Relaxed structures from a DFT study of an O vacancy in a stack of amorphous HfO2 between TaN(001) electrodes with 4.8 more O per nm²

They can include metastable forms and reference structures, such as a clean host or a free molecule. Learned potentials proposed many of the starting structures, and made any amorphous part.

A periodic cell (Hf57N65O125Ta65, net moment 1 μB), relaxed in r2SCAN:
312
Lattice="11.2093 0 0 0 11.2093 0 -0.2153 0.2225 28.7962" pbc="T T T"
Ta 10.775 0.171 0.048
Ta 3.615 1.185 -0.002
Ta 5.533 3.689 0.032
N 5.839 1.406 0.065
Ta 7.903 1.958 0.066
Ta 1.073 2.795 0.084
N 3.3 3.301 0.132
Ta 9.738 4.323 0.113
N 5.127 5.793 0.124
Ta 7.309 6.285 0.074
Ta 2.004 9.819 0.086
N 4.148 10.246 0.112
N 8.382 10.868 0.125
N 0.642 4.92 0.212
N 2.356 7.673 0.243
N 6.882 8.364 0.208
N 11.083 9.257 0.214
N 9.383 6.625 0.259
N 2.903 5.462 1.529
Ta 1.656 0.617 2.028
Ta 7.661 3.975 2.018
N 8.995 8.817 2.049
N 6.247 10.424 1.995
N 3.747 1.318 2.111
Ta 10.294 2.415 2.071
N 0.269 7.09 2.069
N 4.598 8.028 2.096
N 8.146 1.806 2.244
N 10.607 0.18 2.306
Ta 5.931 1.401 2.31
N 1.209 2.821 2.344
Ta 3.247 3.506 2.288
N 5.477 3.619 2.272
Ta 0.914 5.035 2.349
N 7.104 6.099 2.255
Ta 6.845 8.329 2.34
N 2.072 9.589 2.275
Ta 4.115 10.303 2.272
Ta 8.34 10.826 2.288
N 9.848 4.549 2.412
Ta 4.9 5.79 2.362
Ta 9.267 6.706 2.383
Ta 2.471 7.365 2.365
Ta 11.153 9.24 2.411
N 1.682 0.724 4.224
Ta 3.8 0.949 4.245
N 10.132 2.251 4.286
N 7.566 4.045 4.302
Ta 0.298 7.183 4.324
Ta 4.598 7.855 4.314
Ta 6.368 10.65 4.337
Ta 7.934 1.844 4.414
Ta 7.278 6.315 4.4
Ta 8.831 8.754 4.381
N 8.608 10.952 4.442
Ta 10.805 0.182 4.536
N 3.232 3.137 4.496
Ta 5.333 3.765 4.484
N 0.686 5.008 4.542
Ta 2.902 5.391 4.497
Ta 1.875 9.766 4.469
N 4.156 10.035 4.535
N 5.792 1.607 4.584
Ta 1.065 2.79 4.567
Ta 9.76 4.445 4.65
N 9.444 6.613 4.619
N 2.432 7.622 4.573
N 5.113 5.854 4.701
N 6.67 8.469 4.653
N 10.936 9.229 4.696
Ta 1.495 0.699 6.537
N 3.604 1.014 6.476
N 6.305 10.667 6.527
N 7.973 1.851 6.592
Ta 10.159 2.505 6.561
Ta 7.806 4.064 6.58
N 4.527 8.012 6.6
N 8.867 8.824 6.641
Ta 8.422 10.836 6.621
N 10.516 0.25 6.731
Ta 3.446 3.178 6.706
N 5.63 3.782 6.662
Ta 0.674 4.811 6.696
N 2.829 5.399 6.702
N 7.204 6.262 6.666
N 0.344 7.059 6.677
N 2.074 9.765 6.658
Ta 5.688 1.59 6.789
N 1.194 2.789 6.832
Ta 9.358 6.839 6.822
Ta 2.45 7.628 6.78
Ta 6.627 8.43 6.884
Ta 11.108 9.239 6.933
Ta 4.247 10.176 6.874
N 9.824 4.677 6.989
Ta 5.002 5.855 6.993
N 1.607 0.655 8.71
Ta 8.143 2.17 8.741
N 10.214 2.397 8.672
Ta 3.827 1.013 8.81
N 3.15 3.129 8.828
N 7.69 4.185 8.777
N 0.732 4.97 8.848
Ta 6.362 10.444 8.799
N 8.471 10.956 8.751
Ta 10.598 0.099 8.86
Ta 5.295 3.742 8.882
Ta 7.324 6.26 8.914
N 2.463 7.496 8.914
Ta 4.601 7.894 8.939
Ta 1.856 9.701 8.933
N 6.019 1.545 8.951
Ta 2.917 5.291 8.967
N 9.366 6.776 8.962
Ta 0.264 7.278 8.953
N 6.979 8.41 9.082
N 4.081 10.019 9.06
N 10.815 9.274 9.203
Ta 9.889 4.531 9.343
N 5.083 5.823 9.297
Ta 0.958 2.594 9.434
Ta 8.831 8.994 9.899
O 11.039 0.898 10.599
O 8.057 2.271 10.754
O 10.982 3.513 10.845
O 6.176 10.642 10.786
O 4.078 0.918 10.914
O 5.218 3.519 10.869
O 2.716 5.011 10.91
O 7.219 5.915 10.909
O 0.666 7.154 11.014
O 2.135 9.746 10.991
O 1.878 2.236 11.094
O 9.771 5.419 11.096
O 4.681 7.929 11.079
Hf 6.125 1.454 11.234
O 9.009 10.366 11.227
Hf 5.315 5.965 11.557
O 8.586 8.026 11.553
Hf 4.23 9.977 11.555
Hf 0.718 5.224 11.916
Hf 3.465 3.05 12.18
Hf 0.803 0.814 12.329
Hf 1.292 8.466 12.52
Hf 8.926 2.58 12.586
Hf 8.667 6.217 12.55
O 0.132 10.139 12.724
O 7.536 1.165 12.873
O 5.18 2.212 12.977
O 7.902 4.274 13.024
O 4.375 4.863 12.997
Hf 9.31 9.537 12.99
O 6.553 6.623 13.139
O 5.277 10.659 13.123
O 1.882 4.011 13.161
O 2.557 1.249 13.274
O 10.632 1.799 13.345
O 1.654 6.544 13.334
O 10.354 7.808 13.3
O 3.115 9.132 13.267
O 10.55 5.258 13.495
Hf 5.982 0.861 14.2
O 7.727 8.916 14.278
Hf 2.997 5.174 14.493
O 9.467 10.774 14.606
O 4.27 6.938 14.661
O 8.702 2.652 14.752
O 8.621 6.174 14.937
Hf 11.025 6.657 14.912
Hf 6.306 7.522 14.871
O 1.159 8.489 14.895
O 3.382 3.157 15.04
Hf 7.523 4.278 15.049
O 0.693 0.398 15.224
Hf 2.554 1.191 15.268
Hf 3.268 8.545 15.298
O 4.452 0.652 15.555
Hf 10.068 1.424 15.587
O 7.026 0.141 15.785
O 1.539 5.949 15.807
O 5.196 9.136 15.764
O 6.193 3 15.88
O 6.344 5.862 16.077
O 10.013 8.261 16.1
Hf 8.322 9.798 16.072
Hf 0.359 9.786 16.203
O -0.011 2.833 16.49
O 2.579 10.229 16.481
O 3.715 5.071 16.716
O 7.465 8.04 16.817
Hf 4.379 3.177 16.873
O 8.405 4.323 16.951
O 10.577 5.709 17.027
Hf 8.66 6.4 17.042
O 9.897 10.824 16.965
O 2.716 1.983 17.136
Hf 5.429 10.752 17.056
O 3.348 7.577 17.189
O 8.99 1.847 17.495
O 5.384 1.539 17.848
Hf 2.039 6.108 17.788
Hf 5.176 6.334 17.826
Hf 10.286 3.817 17.923
O 0.815 8.824 17.939
O 7.14 10.19 17.925
O 0.857 0.407 17.974
Hf 7.236 2.678 18.096
O 5.683 4.2 18.351
Hf 2.275 10.262 18.645
O 1.258 4.26 18.658
O 7.172 6.252 18.665
Hf 1.697 2.219 18.804
Hf 10.229 0.175 18.924
O 4.427 10.562 18.854
O 5.444 8.052 19.04
Hf 7.5 8.44 19.002
O 3.695 5.856 19.119
O 9.304 7.092 19.071
O 3.603 3.021 19.222
O 10.893 2.231 19.265
O 9.317 9.57 19.294
O 8.44 3.639 19.416
O 1.023 6.696 19.529
Hf 10.924 8.287 19.66
Hf 4.672 1.323 19.839
O 6.754 1.571 19.814
O 2.616 0.76 19.92
O 0.522 10.236 20.029
O 2.772 8.995 20.123
O 10.321 4.798 20.217
Hf 4.512 4.462 20.349
O 9.128 0.933 20.447
Hf 8.264 5.538 20.406
Hf 4.723 9.188 20.689
O 6.874 9.508 20.701
Hf 1.074 5.186 20.918
Hf 9.897 2.771 21.024
O 6.305 4.941 21.205
Hf 7.419 0.301 21.325
O 5.256 11.261 21.369
O 4.841 2.723 21.477
O 0.815 3.16 21.473
O 3.102 5.137 21.606
O -0.047 8.353 21.694
Hf 1.657 9.614 21.844
O 5.371 7.733 22.018
O 8.536 4.016 22.067
O 8.678 6.657 22.146
O 2.259 7.521 22.271
Hf 7.517 8.28 22.309
O 3.561 9.932 22.364
O 8.594 10.17 22.455
O 0.075 5.645 22.571
O 0.635 11.17 22.624
O 7.159 1.655 22.711
O 10.182 1.739 22.701
Hf 6.286 3.514 22.804
Hf 3.833 6.597 23.141
Hf 0.893 2.193 23.345
Hf 4.403 0.268 23.364
Hf 9.522 4.986 23.571
Hf 0.475 7.505 23.558
Hf 10.118 10.864 23.651
O 2.667 1.188 23.835
O 4.794 4.755 23.84
O 6.226 10.796 24.004
O 1.495 9.168 24.155
O 5.163 2.097 24.298
O 2.041 3.68 24.347
O 7.273 8.219 24.263
O 10.041 8.818 24.255
O 10.674 3.574 24.499
O 7.412 3.416 24.553
O 2.181 6.612 24.598
O 4.545 7.968 24.558
O 8.159 5.783 24.733
O 8.937 0.816 24.81
O 10.623 6.317 24.889
O 0.367 1.052 25.032
Hf 7.045 1.348 25.049
O 3.814 10.423 25.076
Hf 3.905 3.489 25.352
Hf 6.035 9.363 25.436
Hf 8.882 7.598 25.505
Hf 2.864 8.433 25.568
Hf 0.921 4.859 25.659
Hf 2.196 0.37 25.751
Hf 10.045 2.18 26.267
Hf 7.473 4.531 26.311
O 2.803 4.733 26.534
O 3.345 1.741 26.606
O 7.897 9.13 26.561
O 6.279 11.234 26.56
O 7.878 2.281 26.75
O 5.423 3.904 26.721
O 0.604 3.195 26.835
O 9.468 4.405 26.79
O 1.931 9.854 26.829
O 7.292 6.522 26.901
O 10.235 0.317 26.989
O 0.983 6.542 27.028
O 3.513 7.205 27.062
O 10.063 8.066 27.092
O 5.067 9.086 27.151
Ta 2.589 5.845 28.249
Ta 8.723 9.052 28.406
Ta 6.001 10.616 28.436
N 1.362 0.944 28.484
N 9.867 2.432 28.618
N 7.393 4.347 28.56
Ta 0.004 7.335 28.592
Ta 4.352 8.076 28.732

A periodic cell (Hf57N65O126Ta65), relaxed in r2SCAN:
313
Lattice="11.2093 0 0 0 11.2093 0 -0.2153 0.2225 28.7962" pbc="T T T"
Ta 10.761 0.144 0.027
Ta 3.636 1.143 0.048
Ta 7.124 6.281 0.047
N 5.82 1.332 0.062
Ta 7.87 1.912 0.084
Ta 1.052 2.772 0.123
Ta 5.51 3.595 0.083
Ta 9.712 4.283 0.143
Ta 1.957 9.762 0.081
N 4.135 10.17 0.121
N 8.347 10.804 0.108
N 3.267 3.243 0.179
N 0.591 4.89 0.234
N 5.037 5.735 0.168
N 9.27 6.593 0.243
N 6.825 8.363 0.203
N 11.028 9.229 0.184
N 2.327 7.632 0.255
N 2.851 5.428 1.554
N 0.206 7.053 2.03
N 6.2 10.399 2.038
Ta 1.61 0.538 2.073
N 3.702 1.276 2.145
Ta 10.261 2.376 2.092
Ta 7.615 3.925 2.066
N 4.559 7.99 2.104
N 8.961 8.769 2.086
N 10.576 0.126 2.337
Ta 5.893 1.354 2.325
N 8.11 1.76 2.271
Ta 3.186 3.472 2.312
N 5.417 3.578 2.312
N 7.054 6.083 2.261
N 2.039 9.53 2.268
Ta 4.071 10.252 2.27
Ta 8.309 10.785 2.27
N 1.161 2.771 2.394
N 9.8 4.499 2.437
Ta 0.852 5.008 2.363
Ta 4.842 5.749 2.388
Ta 9.214 6.656 2.387
Ta 2.421 7.341 2.365
Ta 6.795 8.323 2.358
Ta 11.124 9.187 2.379
N 1.615 0.642 4.285
Ta 3.746 0.904 4.267
N 10.094 2.207 4.307
N 7.52 4.002 4.335
Ta 0.318 7.107 4.303
Ta 4.544 7.791 4.334
Ta 7.903 1.795 4.433
Ta 7.264 6.268 4.433
Ta 8.77 8.646 4.395
Ta 6.338 10.619 4.359
N 8.568 10.868 4.414
N 3.178 3.091 4.523
Ta 5.268 3.716 4.51
Ta 2.865 5.352 4.525
Ta 1.838 9.703 4.454
N 4.124 9.996 4.535
Ta 10.714 0.136 4.609
N 5.745 1.566 4.592
Ta 1.03 2.708 4.628
N 0.659 4.932 4.585
N 9.464 6.539 4.585
N 2.418 7.582 4.619
N 6.598 8.427 4.635
N 10.887 9.157 4.614
Ta 9.726 4.387 4.678
N 5.087 5.804 4.702
N 3.55 0.964 6.496
N 6.267 10.612 6.542
Ta 1.417 0.698 6.591
N 7.923 1.797 6.607
Ta 10.124 2.431 6.613
Ta 7.774 4.01 6.589
N 4.471 7.943 6.601
N 8.823 8.774 6.64
N 2.009 9.771 6.61
Ta 8.411 10.8 6.597
Ta 3.404 3.129 6.731
N 5.596 3.708 6.67
Ta 0.639 4.767 6.73
N 2.798 5.357 6.747
N 7.181 6.206 6.663
N 0.291 7.038 6.653
Ta 5.648 1.521 6.804
Ta 9.337 6.791 6.75
Ta 11.063 9.262 6.814
N 10.476 0.231 6.901
N 1.142 2.77 6.928
Ta 2.365 7.623 6.851
Ta 6.576 8.39 6.862
Ta 4.178 10.118 6.855
N 9.791 4.624 7.029
Ta 4.991 5.791 6.986
N 1.584 0.548 8.734
N 10.155 2.352 8.732
N 8.391 10.843 8.718
Ta 3.792 0.973 8.828
Ta 8.072 2.128 8.755
N 7.641 4.128 8.786
Ta 6.32 10.355 8.797
N 3.111 3.062 8.863
Ta 5.275 3.656 8.904
N 0.684 5.057 8.857
Ta 7.204 6.181 8.899
N 9.312 6.801 8.879
Ta 4.597 7.84 8.938
Ta 1.971 9.568 8.885
N 5.98 1.467 8.974
Ta 2.872 5.221 9
Ta 0.365 7.261 8.969
N 2.515 7.371 9.008
N 10.886 9.223 9.039
N 6.887 8.311 9.066
N 4.118 9.977 9.074
Ta 10.386 11.178 9.1
Ta 9.899 4.484 9.342
N 5.016 5.748 9.291
Ta 0.937 2.43 9.464
Ta 8.805 8.746 9.728
O 11.127 0.933 10.64
O 7.987 2.226 10.76
O 10.998 3.515 10.835
O 6.219 10.545 10.792
O 4.057 0.823 10.92
O 5.168 3.479 10.882
O 2.684 4.96 10.941
O 7.188 5.885 10.887
O 9.386 10.295 10.934
O 0.673 7.147 11.01
O 2.2 9.631 10.955
O 9.753 5.432 11.067
O 4.682 7.874 11.067
O 1.903 2.228 11.156
Hf 6.067 1.347 11.282
O 8.49 8.081 11.482
Hf 5.29 5.936 11.56
Hf 4.241 9.928 11.562
Hf 0.688 5.228 11.932
Hf 3.447 3.088 12.25
Hf 0.829 0.912 12.454
Hf 8.626 6.246 12.532
Hf 1.334 8.507 12.502
Hf 8.829 2.585 12.582
O 0.21 10.213 12.701
O 7.525 1.083 12.848
Hf 9.352 9.594 12.827
O 5.206 2.287 13.014
O 7.874 4.306 12.995
O 4.352 4.885 13.041
O 6.507 6.638 13.085
O 5.256 10.815 13.063
O 1.86 4.053 13.226
O 10.361 7.889 13.188
O 10.569 1.893 13.346
O 1.628 6.573 13.346
O 3.178 9.141 13.259
O 2.578 1.33 13.38
O 10.515 5.341 13.485
O 7.719 8.965 14.131
Hf 5.972 0.933 14.245
O 9.431 10.83 14.445
Hf 3.001 5.224 14.552
O 8.536 2.615 14.713
O 4.27 6.976 14.659
O 8.466 6.259 14.802
Hf 6.309 7.575 14.82
O 1.197 8.595 14.819
Hf 11.095 6.758 14.854
Hf 7.445 4.328 15.027
O 3.35 3.214 15.148
O 0.67 0.445 15.174
Hf 3.285 8.572 15.331
Hf 2.543 1.214 15.391
Hf 9.988 1.416 15.466
O 4.465 0.696 15.61
O 5.19 9.241 15.685
O 7.073 0.176 15.778
O 1.643 6.198 15.848
O 6.149 3.07 15.942
O 10.041 8.356 15.872
Hf 8.349 9.793 15.931
O 6.318 5.902 16.08
Hf 0.391 9.828 16.178
O -0.097 2.877 16.271
O 2.538 10.313 16.479
O 10.543 5.761 16.743
O 7.38 8.105 16.655
O 3.757 5.155 16.768
O 8.415 4.356 16.859
Hf 8.627 6.504 16.903
O 9.903 10.845 16.853
Hf 4.331 3.238 16.968
Hf 5.501 10.776 17.077
O 2.669 2.018 17.249
O 3.518 7.677 17.246
O 8.975 1.82 17.48
Hf 10.387 3.926 17.705
Hf 2.124 6.229 17.848
O 5.422 1.59 17.858
Hf 5.261 6.414 17.859
O 0.864 8.873 17.9
O 7.24 10.212 17.936
O 0.808 0.479 18.149
Hf 7.239 2.767 18.058
O 1.264 4.35 18.427
O 5.738 4.289 18.409
O 9.448 7.628 18.386
O 7.354 6.316 18.645
Hf 2.311 10.292 18.728
Hf 10.063 0.451 18.765
O 4.463 10.612 18.825
Hf 1.701 2.303 18.985
O 5.627 8.093 19.111
Hf 7.663 8.544 19.093
O 10.877 2.443 19.16
O 3.657 3.091 19.235
O 3.751 5.937 19.172
O 8.529 3.724 19.33
O 0.999 6.795 19.515
O 9.366 9.871 19.491
Hf 10.89 8.406 19.596
Hf 4.717 1.334 19.844
O 6.806 1.646 19.796
O 2.684 0.808 19.98
O 0.726 10.11 20.116
O 2.924 8.996 20.163
O 10.331 5.017 20.309
O 9.184 1.193 20.443
Hf 4.55 4.513 20.381
Hf 8.227 5.44 20.397
O 8.495 7.41 20.755
Hf 4.844 9.086 20.793
Hf 10.034 2.955 21.005
Hf 1.114 5.406 21.047
O 7.052 9.484 20.963
O 6.365 4.942 21.233
Hf 7.496 0.382 21.29
O 1.009 3.204 21.271
O 5.324 11.294 21.367
O 4.895 2.75 21.502
O 3.103 5.019 21.655
O 10.902 8.433 21.733
O 4.811 7.421 21.825
Hf 1.699 9.534 21.88
O 8.601 4.176 22.116
O 1.918 7.225 22.119
Hf 8.639 8.62 22.389
O 3.608 9.926 22.409
O 8.944 10.634 22.424
O 0.883 11.256 22.623
O 7.232 1.705 22.715
O 10.396 1.935 22.685
Hf 6.329 3.525 22.842
O 0.138 5.368 22.761
Hf 3.73 6.431 23.141
O 9.37 6.895 23.181
Hf 4.456 0.296 23.326
Hf 1.083 2.361 23.296
Hf 0.318 7.372 23.508
Hf 10.392 11.127 23.73
O 2.839 1.385 23.915
O 4.832 4.739 23.867
Hf 9.449 4.904 23.851
O 7.423 8.424 24.017
O 1.496 9.024 24.029
O 6.25 10.85 24.009
O 10.061 9.069 24.211
O 5.3 2.15 24.336
O 2.133 3.805 24.334
O 4.56 7.945 24.529
O 7.584 3.489 24.555
O 10.776 3.563 24.647
O 2.157 6.608 24.611
O 9.065 1.016 24.813
O 0.505 1.136 24.989
Hf 7.125 1.344 25.046
O 8.092 5.839 24.991
O 3.787 10.433 25.023
O 10.697 6.268 25.092
Hf 8.957 7.661 25.33
Hf 6.065 9.288 25.303
Hf 3.933 3.43 25.373
Hf 2.861 8.422 25.508
Hf 0.992 4.9 25.688
Hf 2.269 0.393 25.77
Hf 10.076 2.265 26.301
Hf 7.391 4.514 26.408
O 7.849 8.979 26.521
O 6.347 11.189 26.514
O 2.878 4.731 26.583
O 3.399 1.728 26.67
O 7.835 2.261 26.788
O 5.405 3.82 26.768
O 9.421 4.348 26.831
O 1.925 9.854 26.795
O 0.658 3.21 26.902
O 10.322 0.35 26.959
O 6.838 6.428 26.973
O 1.041 6.521 27.087
O 3.529 7.246 27.073
O 10.039 8.017 27.057
O 5.09 9.121 27.087
Ta 2.63 5.846 28.275
Ta 6.012 10.596 28.35
Ta 8.704 8.937 28.37
N 1.374 0.925 28.546
N 9.837 2.4 28.65
N 7.366 4.333 28.635
Ta -0.029 7.293 28.596
Ta 4.367 8.121 28.694

A periodic cell (Hf57N65O125Ta65, net moment 1 μB), relaxed in HSE06:
312
Lattice="11.2093 0 0 0 11.2093 0 -0.2153 0.2225 28.7962" pbc="T T T"
Ta 10.783 0.191 0.046
Ta 3.636 1.177 0.054
N 5.836 1.389 0.086
Ta 7.875 1.947 0.101
Ta 1.068 2.776 0.117
Ta 5.519 3.694 0.086
Ta 9.729 4.297 0.15
N 5.121 5.783 0.127
Ta 7.302 6.304 0.142
Ta 2.016 9.812 0.094
N 4.167 10.217 0.127
N 8.351 10.861 0.131
N 3.298 3.272 0.166
N 0.615 4.896 0.241
N 2.33 7.669 0.246
N 6.839 8.37 0.219
N 11.095 9.274 0.2
N 9.376 6.596 0.252
N 2.886 5.454 1.527
N 9.001 8.797 2.026
Ta 1.657 0.578 2.058
N 3.742 1.3 2.141
Ta 10.293 2.415 2.096
Ta 7.614 3.965 2.053
N 0.241 7.082 2.073
N 4.59 8.008 2.117
N 6.233 10.424 2.055
N 10.606 0.167 2.313
Ta 5.927 1.387 2.334
N 8.134 1.799 2.261
Ta 3.212 3.503 2.291
N 5.44 3.606 2.302
Ta 0.889 5.037 2.347
N 7.058 6.119 2.315
Ta 6.846 8.358 2.344
N 2.064 9.563 2.266
Ta 4.094 10.285 2.287
Ta 8.346 10.804 2.275
N 1.196 2.808 2.359
N 9.816 4.54 2.416
Ta 4.869 5.78 2.376
Ta 9.227 6.679 2.376
Ta 2.448 7.357 2.359
Ta 11.149 9.216 2.393
N 1.65 0.69 4.254
Ta 3.768 0.929 4.252
N 10.105 2.252 4.31
N 7.525 4.022 4.313
Ta 0.3 7.186 4.32
Ta 4.535 7.82 4.329
Ta 7.894 1.825 4.412
Ta 8.805 8.733 4.361
Ta 1.855 9.743 4.446
Ta 6.353 10.65 4.372
N 8.587 10.94 4.414
N 3.21 3.134 4.485
Ta 5.294 3.768 4.509
Ta 2.873 5.393 4.489
Ta 7.3 6.267 4.45
N 4.143 10.021 4.525
Ta 10.764 0.192 4.558
N 5.749 1.605 4.577
Ta 1.069 2.765 4.582
Ta 9.727 4.452 4.648
N 0.662 4.995 4.557
N 9.46 6.624 4.6
N 2.406 7.622 4.578
N 6.629 8.431 4.611
N 10.912 9.241 4.646
N 5.099 5.846 4.681
Ta 1.458 0.761 6.533
N 3.574 1.017 6.463
N 6.273 10.644 6.542
N 7.955 1.833 6.596
Ta 10.129 2.518 6.558
Ta 7.772 4.053 6.569
N 4.491 8.006 6.606
N 8.856 8.802 6.623
N 2.026 9.842 6.577
Ta 8.392 10.808 6.578
N 10.492 0.267 6.743
Ta 3.41 3.154 6.685
N 5.59 3.752 6.683
Ta 0.668 4.824 6.711
N 2.796 5.401 6.697
N 7.166 6.234 6.669
N 0.31 7.086 6.675
Ta 5.667 1.562 6.767
Ta 9.326 6.819 6.801
Ta 2.407 7.691 6.807
Ta 6.596 8.412 6.846
Ta 4.189 10.183 6.837
N 1.144 2.822 6.87
Ta 11.106 9.279 6.876
N 9.8 4.678 6.986
Ta 4.943 5.827 6.981
N 1.605 0.609 8.676
Ta 8.089 2.152 8.737
N 10.173 2.381 8.67
N 8.437 10.893 8.718
Ta 3.812 0.985 8.773
N 3.126 3.118 8.798
N 7.671 4.161 8.764
N 0.684 5.075 8.809
Ta 1.94 9.617 8.841
Ta 6.36 10.386 8.775
Ta 10.477 11.273 8.846
N 5.979 1.52 8.932
Ta 5.242 3.732 8.881
Ta 2.882 5.31 8.943
Ta 7.334 6.252 8.891
N 2.443 7.441 8.948
Ta 4.571 7.829 8.925
N 9.356 6.792 8.964
Ta 0.24 7.259 8.958
N 6.955 8.362 9.039
N 4.121 9.985 9.021
N 10.863 9.273 9.116
Ta 9.889 4.487 9.315
N 5.085 5.791 9.262
Ta 0.95 2.486 9.393
Ta 8.853 8.884 9.812
O 11.098 0.905 10.526
O 8.004 2.214 10.733
O 5.178 3.506 10.846
O 11.032 3.511 10.779
O 6.189 10.583 10.756
O 4.052 0.842 10.871
O 2.674 4.969 10.889
O 7.204 5.899 10.876
O 0.643 7.136 10.997
O 4.678 7.893 11.038
O 2.189 9.679 10.961
O 1.891 2.21 11.066
O 9.732 5.344 11.089
O 9.14 10.3 11.101
Hf 6.044 1.378 11.26
Hf 5.303 5.954 11.532
O 8.563 8.008 11.503
Hf 4.233 9.957 11.546
Hf 0.679 5.219 11.911
Hf 3.416 3.11 12.142
Hf 0.808 0.834 12.301
Hf 8.626 6.206 12.534
Hf 1.335 8.483 12.498
Hf 8.844 2.591 12.552
O 0.172 10.153 12.682
O 7.465 1.204 12.869
Hf 9.33 9.512 12.897
O 5.11 2.284 12.959
O 7.847 4.28 13.009
O 4.322 4.893 12.988
O 5.246 10.86 13.037
O 6.503 6.625 13.096
O 1.857 4.035 13.173
O 10.38 7.829 13.244
O 2.5 1.307 13.311
O 10.568 1.786 13.282
O 1.625 6.546 13.342
O 3.179 9.105 13.262
O 10.509 5.303 13.49
Hf 5.924 1.001 14.241
O 7.726 8.885 14.205
Hf 2.988 5.191 14.512
O 9.371 10.807 14.455
O 8.635 2.642 14.717
O 4.283 6.915 14.691
O 1.202 8.545 14.848
O 8.438 6.212 14.864
Hf 11.084 6.712 14.877
Hf 6.333 7.491 14.862
Hf 7.473 4.268 15.04
O 3.285 3.191 15.148
O 0.68 0.367 15.204
Hf 2.511 1.229 15.31
Hf 3.295 8.522 15.333
Hf 10.029 1.352 15.406
O 4.413 0.662 15.588
O 7.013 0.127 15.739
O 5.215 9.155 15.719
O 6.075 3.022 15.765
O 1.632 6.119 15.853
O 10.051 8.322 15.963
Hf 8.327 9.78 15.964
O 6.352 5.873 16.171
Hf 0.41 9.766 16.227
O -0.044 2.784 16.271
O 2.556 10.202 16.527
O 10.508 5.677 16.747
O 3.763 5.085 16.798
O 7.454 8.066 16.78
O 9.903 10.839 16.822
Hf 4.353 3.174 16.938
O 8.382 4.288 16.93
Hf 8.604 6.401 16.999
Hf 5.465 10.75 17.042
O 2.7 1.929 17.229
O 3.512 7.59 17.264
O 8.991 1.817 17.513
Hf 10.404 3.825 17.677
Hf 2.141 6.132 17.846
O 5.463 1.565 17.854
Hf 5.248 6.359 17.911
O 0.868 8.795 17.943
O 7.209 10.212 17.937
O 0.802 0.377 18.166
Hf 7.266 2.753 18.195
O 5.738 4.206 18.397
O 1.243 4.252 18.383
O 9.425 7.349 18.64
Hf 10.048 0.409 18.735
O 7.292 6.29 18.795
Hf 2.314 10.213 18.75
O 4.443 10.598 18.802
Hf 1.719 2.224 18.916
Hf 7.651 8.511 19.046
O 5.609 8.099 19.113
O 10.897 2.368 19.184
O 3.65 3.02 19.246
O 3.761 5.857 19.206
O 9.399 9.76 19.352
O 8.523 3.69 19.454
O 1.023 6.697 19.539
Hf 10.916 8.321 19.635
Hf 4.711 1.259 19.831
O 6.782 1.606 19.866
O 2.669 0.757 19.978
O 2.965 8.944 20.191
O 0.754 9.993 20.185
O 9.163 1.075 20.435
Hf 4.509 4.433 20.431
O 10.321 4.955 20.419
Hf 8.26 5.464 20.568
Hf 4.857 9.019 20.81
Hf 10.005 2.866 21.005
O 7.123 9.331 20.993
Hf 1.059 5.399 21.133
Hf 7.488 0.3 21.332
O 6.328 4.846 21.258
O 5.353 11.177 21.341
O 0.922 3.233 21.408
O 4.835 2.649 21.547
O 3.067 5.023 21.684
O 10.746 8.248 21.749
O 4.825 7.379 21.871
Hf 1.747 9.49 21.921
O 8.532 3.888 22.114
O 1.907 7.284 22.18
O 8.741 6.434 22.345
Hf 8.549 8.475 22.429
O 3.613 9.919 22.434
O 8.908 10.514 22.451
O 0.865 11.177 22.64
O 10.373 1.778 22.686
O 7.157 1.591 22.757
O 0.047 5.492 22.823
Hf 6.308 3.443 22.856
Hf 3.725 6.424 23.184
Hf 4.471 0.305 23.328
Hf 1.052 2.322 23.336
Hf 0.323 7.428 23.618
Hf 9.378 4.869 23.722
Hf 10.357 11.113 23.688
O 2.811 1.347 23.9
O 4.792 4.714 23.878
O 6.236 10.809 24.044
O 7.383 8.304 24.103
O 9.905 8.74 24.129
O 1.433 9.078 24.11
O 5.264 2.121 24.381
O 2.078 3.787 24.363
O 7.545 3.413 24.568
O 10.718 3.54 24.587
O 2.092 6.633 24.645
O 4.526 7.924 24.555
O 9.037 0.952 24.837
O 8.011 5.769 24.818
O 0.479 1.096 25
O 10.49 6.291 24.999
O 3.796 10.436 25.032
Hf 7.102 1.313 25.086
Hf 3.906 3.462 25.409
Hf 6.041 9.291 25.359
Hf 8.753 7.539 25.575
Hf 2.858 8.433 25.552
Hf 0.904 4.887 25.697
Hf 2.273 0.396 25.765
Hf 10.057 2.247 26.296
Hf 7.423 4.507 26.387
O 2.802 4.748 26.565
O 7.822 9.087 26.571
O 6.287 11.198 26.565
O 3.386 1.744 26.667
O 7.848 2.268 26.8
O 5.409 3.905 26.759
O 9.443 4.364 26.814
O 1.947 9.877 26.815
O 0.632 3.205 26.879
O 10.307 0.362 26.989
O 7.282 6.511 26.96
O 0.944 6.535 27.076
O 3.485 7.232 27.067
O 10.022 8.098 27.089
O 5.072 9.079 27.125
Ta 2.585 5.877 28.266
Ta 8.73 9.005 28.442
Ta 6.012 10.573 28.395
N 1.38 0.937 28.548
N 7.382 4.35 28.617
Ta -0.04 7.361 28.615
N 9.855 2.43 28.663
Ta 4.333 8.081 28.731
